Relaxed surfaces of LiSbTe2 (R-3m)

Miller indices refer to the conventional cell with roughly a = 4.3 Å, c = 21.0 Å. A slab's termination, or an adsorbate's site, needn't be the most stable one. Unless it was free, the lattice is the bulk crystal's, which may come from another functional.

A (0001) slab (4 Li, 4 Sb and 8 Te atoms), relaxed in r2SCAN+rVV10:
16
Lattice="4.297 0 0 0 7.4426 0 0 0 28.3281" pbc="T T F"
Li 0 7.425 7.823
Te 0 2.519 8.739
Te 2.148 6.154 8.811
Sb 2.148 1.253 10.377
Sb 0 4.991 10.856
Te 0 0.013 12.415
Te 2.148 3.711 12.49
Li 2.148 6.298 13.922
Li 0 2.385 14.406
Te 0 4.972 15.838
Te 2.148 1.227 15.913
Sb 2.148 3.692 17.472
Sb 0 7.43 17.951
Te 0 2.529 19.517
Te 2.148 6.164 19.589
Li 2.148 1.258 20.505

A (0001) slab (2 Li, 2 Sb and 4 Te atoms), relaxed in r2SCAN+rVV10 with the first 4 atoms held:
8
Lattice="4.297 0 0 -2.1485 3.7213 0 0 0 26.6237" pbc="T T F"
Sb 2.148 1.24 10.652
Te 0 0 12.46
Li 0 2.481 14.164
Te 2.148 1.24 15.868
Li 0 0 7.74
Te 0 2.481 8.639
Sb 0 0 17.793
Te 0 2.481 19.474

A (10-14) slab (5 Li, 5 Sb and 10 Te atoms), relaxed in r2SCAN+rVV10:
20
Lattice="4.297 0 0 0 8.5998 0 0 0 26.4974" pbc="T T F"
Te 0 4.407 7.175
Sb 2.148 2.01 7.283
Li 2.148 6.297 7.33
Te 0 8.569 7.254
Li 0 0.07 10.142
Te 2.148 2.15 10.109
Sb 0 4.423 10.078
Te 2.148 6.538 10.21
Te 0 0.052 13.156
Li 2.148 2.147 13.249
Sb 2.148 6.447 13.249
Te 0 4.242 13.341
Te 2.148 6.356 16.287
Te 2.148 2.144 16.388
Li 0 4.224 16.356
Sb 0 8.471 16.419
Sb 2.148 2.284 19.214
Te 0 4.325 19.243
Li 2.148 6.597 19.167
Te 0 8.486 19.322

A (10-17) slab (14 Li, 14 Sb and 28 Te atoms), relaxed in r2SCAN+rVV10 with the first 26 atoms held:
56
Lattice="8.5939 0 0 -2.1485 11.1683 0 0 0 30.6629" pbc="T T F"
Li 0 5.786 11.821
Li 4.297 5.786 11.821
Te 2.148 3.75 12.366
Te 6.445 3.75 12.366
Sb 0 1.649 12.991
Sb 4.297 1.649 12.991
Te 0 10.716 13.616
Te 4.297 10.716 13.616
Li 2.148 8.68 14.161
Li 6.445 8.68 14.161
Te 0 6.643 14.706
Te 4.297 6.643 14.706
Sb 2.148 4.542 15.331
Sb 6.445 4.542 15.331
Te 0 2.441 15.957
Te 4.297 2.441 15.957
Li 2.148 0.404 16.502
Li 6.445 0.404 16.502
Te 2.148 9.536 17.047
Te 6.445 9.536 17.047
Sb 0 7.435 17.672
Sb 4.297 7.435 17.672
Te 2.148 5.334 18.297
Te 6.445 5.334 18.297
Li 0 3.298 18.842
Li 4.297 3.298 18.842
Li 6.447 10.795 7.576
Te 0.023 9.205 7.674
Te 4.272 9.215 7.67
Sb 6.441 7.264 8.328
Sb 2.141 6.803 8.514
Te -0.004 4.974 8.998
Te 4.293 4.98 9.032
Li 6.429 3.048 9.635
Li 2.141 3.2 9.573
Te -0.007 1.033 9.953
Te 4.299 0.969 10
Sb 0.022 10.035 10.491
Sb 4.276 10.079 10.475
Te 6.451 7.882 11.103
Te 2.139 7.924 11.154
Te 6.455 1.16 19.509
Te 2.142 1.201 19.56
Sb 2.169 10.174 20.187
Sb 6.423 10.217 20.172
Te 0.007 8.051 20.71
Te 4.295 8.115 20.662
Li 2.165 6.036 21.028
Li 6.452 5.884 21.09
Te 4.301 4.104 21.631
Te 0.004 4.11 21.665
Sb 6.452 2.281 22.149
Sb 2.153 1.82 22.335
Te 2.173 11.037 22.993
Te 6.423 11.047 22.989
Li -0.002 9.457 23.087

A (01-15) slab (12 Li, 12 Sb and 24 Te atoms), relaxed in r2SCAN+rVV10 with the first 22 atoms held:
48
Lattice="8.5939 0 0 2.1485 9.3704 0 0 0 31.0169" pbc="T T F"
Te 4.297 5.969 12.056
Te 8.594 5.969 12.056
Sb 4.297 2.972 12.719
Sb 8.594 2.972 12.719
Te 2.148 9.345 13.382
Te 6.445 9.345 13.382
Li 2.148 6.425 14.114
Li 6.445 6.425 14.114
Te 2.148 3.506 14.845
Te 6.445 3.506 14.845
Sb 2.148 0.509 15.508
Sb 6.445 0.509 15.508
Te 4.297 6.882 16.172
Te 8.594 6.882 16.172
Li 4.297 3.962 16.903
Li 8.594 3.962 16.903
Te 4.297 1.043 17.635
Te 8.594 1.043 17.635
Sb 2.148 7.416 18.298
Sb 6.445 7.416 18.298
Te 2.148 4.419 18.961
Te 6.445 4.419 18.961
Sb 8.588 7.708 7.419
Te 4.305 4.67 7.819
Te 8.586 4.883 7.79
Li 4.305 2.04 8.758
Li 8.578 1.767 8.955
Te 2.206 8.344 9.02
Te 6.471 8.469 9.062
Sb 2.271 5.301 9.808
Sb 6.35 5.352 9.825
Te 2.132 2.38 10.572
Te 6.468 2.476 10.574
Li 8.645 8.654 10.965
Li 4.29 8.803 11.536
Li 6.452 1.585 19.48
Li 2.098 1.734 20.052
Te 4.275 7.912 20.442
Te 8.611 8.008 20.445
Sb 4.393 5.035 21.192
Sb 8.471 5.087 21.209
Te 4.271 1.918 21.955
Te 8.536 2.043 21.997
Li 2.165 8.621 22.062
Li 6.437 8.348 22.259
Te 2.156 5.505 23.227
Te 6.438 5.718 23.198
Sb 2.155 2.68 23.598
